Relaxed structures: Fm-3m Pt(111) on R-3c CaCO3(10-14)

6 cells of Pt(111) on 1 of CaCO3(10-14), with [1-21] along [1-210]; the film is strained by +3.9% and −3.6% in the plane and −0.1% along its normal. The learned potential PET-MAD placed the film on the substrate, for up to three pairs of terminations. DFT then relaxed up to 6 Å on each side of the interface, with the rest of the substrate held and the rest of the film rigid, and the same atoms of each slab alone.

The interface (12 C, 12 Ca, 36 O and 36 Pt atoms), relaxed in r2SCAN+rVV10:
96
Lattice="5.0064 0 0 0 8.0444 0 0 0 43.2" pbc="T T F"
O 4.182 1.812 6.576
O 0.812 5.827 6.582
O 1.251 2.42 7.155
O 3.743 6.442 7.155
Ca 2.519 0.426 7.33
C 4.97 2.534 7.251
Ca 2.481 4.445 7.331
C 0.024 6.555 7.251
O 0.503 7.471 8.048
O 4.492 3.443 8.055
O 3.112 0.83 9.526
O 1.89 4.855 9.525
C 2.493 1.647 10.305
O 1.21 1.677 10.312
Ca 4.998 3.685 10.302
C 2.508 5.67 10.306
O 3.791 5.7 10.315
Ca 0.004 7.705 10.301
O 3.162 2.425 11.076
O 1.838 6.445 11.079
O 0.645 3.927 12.549
O 4.361 7.949 12.549
C 0 0.708 13.327
O 1.291 0.708 13.327
Ca 2.503 2.719 13.327
C 0 4.73 13.327
O 3.716 4.73 13.327
Ca 2.503 6.741 13.327
O 4.361 1.512 14.104
O 0.645 5.534 14.104
O 1.858 3.021 15.564
O 3.149 7.043 15.564
Ca 0 1.813 16.342
C 2.503 3.824 16.342
O 3.794 3.824 16.342
Ca 0 5.835 16.342
O 1.212 7.846 16.342
C 2.503 7.846 16.342
O 3.149 0.605 17.119
O 1.858 4.627 17.119
O 0.747 2.128 18.613
O 4.292 6.162 18.618
Ca 2.54 0.748 19.333
O 3.742 2.775 19.322
Ca 2.506 4.77 19.326
O 1.302 6.794 19.328
C 0.017 2.86 19.386
C 0.021 6.887 19.392
O 0.574 3.689 20.2
O 4.477 7.717 20.209
O 2.091 1.001 21.561
O 2.978 5.007 21.553
C 2.464 1.949 22.346
C 2.631 5.96 22.343
Ca 0.013 4.264 22.446
Ca 0.065 0.236 22.454
O 3.693 2.241 22.466
O 1.407 6.268 22.479
O 1.512 2.546 23.01
O 3.6 6.539 22.996
Pt 1.455 2.627 25.275
Pt 3.745 6.646 25.278
Pt 3.908 1.286 25.38
Pt 3.907 3.958 25.372
Pt 1.313 5.309 25.375
Pt 1.312 7.984 25.362
Pt 0.439 1.28 27.628
Pt 2.913 2.617 27.625
Pt 0.44 3.948 27.624
Pt 2.916 5.297 27.624
Pt 0.369 6.638 27.612
Pt 2.925 7.977 27.619
Pt 4.516 2.613 29.85
Pt 1.996 6.636 29.845
Pt 2.013 1.272 29.855
Pt 2.009 3.952 29.857
Pt 4.505 5.295 29.855
Pt 4.511 7.974 29.857
Pt 3.623 1.271 32.084
Pt 1.12 2.612 32.084
Pt 3.623 3.953 32.084
Pt 1.12 5.293 32.084
Pt 3.623 6.634 32.084
Pt 1.12 7.975 32.084
Pt 0.269 1.271 34.324
Pt 2.772 2.611 34.324
Pt 0.269 3.952 34.324
Pt 2.772 5.293 34.324
Pt 0.269 6.634 34.324
Pt 2.772 7.974 34.324
Pt 1.929 1.273 36.607
Pt 4.433 2.613 36.607
Pt 1.929 3.954 36.607
Pt 4.433 5.295 36.607
Pt 1.929 6.636 36.607
Pt 4.433 7.976 36.607

The slab of R-3c CaCO3(10-14) alone (12 C, 12 Ca and 36 O atoms), relaxed in r2SCAN+rVV10:
60
Lattice="5.0064 0 0 0 8.0444 0 0 0 30.24" pbc="T T F"
O 4.182 1.812 6.861
O 0.812 5.827 6.868
O 1.251 2.42 7.44
O 3.743 6.442 7.441
C 4.97 2.534 7.537
C 0.024 6.555 7.537
Ca 2.519 0.426 7.615
Ca 2.481 4.445 7.617
O 4.492 3.443 8.34
O 0.503 7.471 8.333
O 3.112 0.83 9.811
O 1.89 4.855 9.81
C 2.493 1.647 10.59
O 1.21 1.677 10.598
Ca 4.998 3.685 10.587
C 2.508 5.67 10.591
O 3.791 5.7 10.6
Ca 0.004 7.705 10.586
O 3.162 2.425 11.362
O 1.838 6.445 11.364
O 0.645 3.927 12.835
O 4.361 7.949 12.835
C 0 0.708 13.612
O 1.291 0.708 13.612
Ca 2.503 2.719 13.612
C 0 4.73 13.612
O 3.716 4.73 13.612
Ca 2.503 6.741 13.612
O 4.361 1.512 14.39
O 0.645 5.534 14.39
O 1.858 3.021 15.85
O 3.149 7.043 15.85
Ca 0 1.813 16.627
C 2.503 3.824 16.627
O 3.794 3.824 16.627
Ca 0 5.835 16.627
O 1.212 7.846 16.627
C 2.503 7.846 16.627
O 3.149 0.605 17.404
O 1.858 4.627 17.404
O 0.664 2.111 18.871
O 4.342 6.134 18.871
Ca 2.498 0.855 19.647
O 3.715 2.861 19.629
C 4.999 2.891 19.64
Ca 2.51 4.877 19.648
C 0.008 6.913 19.64
O 1.292 6.883 19.63
O 0.61 3.711 20.42
O 4.397 7.732 20.42
O 1.981 1.094 21.888
O 3.025 5.116 21.892
Ca 4.994 0.076 22.616
Ca 0.013 4.096 22.616
C 2.471 1.999 22.691
C 2.533 6.023 22.691
O 3.762 2.099 22.782
O 1.242 6.121 22.781
O 1.693 2.732 23.367
O 3.309 6.761 23.363

The strained slab of Fm-3m Pt(111) alone (36 Pt atoms), relaxed in r2SCAN+rVV10:
36
Lattice="5.0064 0 0 0 8.0444 0 0 0 25.6" pbc="T T F"
Pt 4.086 1.248 7.189
Pt 1.582 2.589 7.189
Pt 4.085 3.93 7.189
Pt 1.582 5.271 7.189
Pt 4.085 6.611 7.189
Pt 1.582 7.952 7.189
Pt 0.626 1.244 9.464
Pt 3.13 2.585 9.464
Pt 0.627 3.926 9.464
Pt 3.13 5.266 9.464
Pt 0.627 6.607 9.464
Pt 3.129 7.948 9.464
Pt 2.214 1.241 11.692
Pt 4.718 2.582 11.692
Pt 2.215 3.923 11.692
Pt 4.718 5.264 11.692
Pt 2.215 6.604 11.692
Pt 4.718 7.945 11.692
Pt 3.833 1.24 13.919
Pt 1.33 2.581 13.919
Pt 3.833 3.922 13.919
Pt 1.33 5.262 13.919
Pt 3.833 6.603 13.919
Pt 1.33 7.944 13.919
Pt 0.479 1.24 16.16
Pt 2.982 2.58 16.16
Pt 0.479 3.921 16.16
Pt 2.982 5.262 16.16
Pt 0.479 6.603 16.16
Pt 2.982 7.943 16.16
Pt 2.139 1.241 18.442
Pt 4.642 2.582 18.442
Pt 2.139 3.923 18.442
Pt 4.642 5.264 18.442
Pt 2.139 6.604 18.442
Pt 4.642 7.945 18.442
